Relaxed crystal structures

Ti2PdN (P63/mmc), relaxed in r2SCAN:
{"group": "P6_3/mmc", "cell": {"a": 2.966, "c": 13.298}, "sites": [["Ti", "4f", "1/3", "2/3", 0.5883], ["Pd", "2c", "1/3", "2/3", 0.25], ["N", "2a", 0, 0, 0]]}

Ti2N (P42/mnm), relaxed in r2SCAN:
{"group": "P4_2/mnm", "cell": {"a": 4.936, "c": 3.022}, "sites": [["Ti", "4f", 0.2969, 0.2969, 0], ["N", "2a", 0, 0, 0]]}

TiPd3 (P63/mmc), relaxed in r2SCAN:
{"group": "P6_3/mmc", "cell": {"a": 5.52, "c": 4.476}, "sites": [["Ti", "2c", "1/3", "2/3", 0.25], ["Pd", "6h", 0.8326, 0.6652, 0.25]]}

Ti3N2 (R-3m), relaxed in r2SCAN:
{"group": "R-3m", "cell": {"a": 2.996, "c": 21.502}, "sites": [["Ti", "3a", 0, 0, 0], ["Ti", "6c", 0, 0, 0.2221], ["N", "6c", 0, 0, 0.391]]}

TiPd5 (Cmmm), relaxed in r2SCAN:
{"group": "Cmmm", "cell": {"a": 11.541, "b": 3.914, "c": 3.943}, "sites": [["Ti", "2a", 0, 0, 0], ["Pd", "2c", 0.5, 0, 0.5], ["Pd", "4g", 0.3392, 0, 0], ["Pd", "4h", 0.1639, 0, 0.5]]}

Ti2N (I41/amd), relaxed in r2SCAN:
{"group": "I4_1/amd", "origin": 1, "cell": {"a": 4.128, "c": 8.857}, "sites": [["Ti", "8e", 0, 0, 0.2311], ["N", "4a", 0, 0, 0]]}

Ti4N3 (R-3m), relaxed in r2SCAN:
{"group": "R-3m", "cell": {"a": 2.992, "c": 28.903}, "sites": [["Ti", "6c", 0, 0, 0.2903], ["Ti", "6c", 0, 0, 0.1251], ["N", "3a", 0, 0, 0], ["N", "6c", 0, 0, 0.4183]]}

TiPd3 (I4/mmm), relaxed in PBEsol:
{"group": "I4/mmm", "cell": {"a": 3.87, "c": 15.477}, "sites": [["Ti", "4e", 0, 0, 0.1281], ["Pd", "4c", 0, 0.5, 0], ["Pd", "4d", 0, 0.5, 0.25], ["Pd", "4e", 0, 0, 0.3772]]}

TiPd3 (I4/mmm), relaxed in r2SCAN:
{"group": "I4/mmm", "cell": {"a": 3.895, "c": 15.593}, "sites": [["Ti", "4e", 0, 0, 0.1284], ["Pd", "4c", 0, 0.5, 0], ["Pd", "4d", 0, 0.5, 0.25], ["Pd", "4e", 0, 0, 0.3774]]}
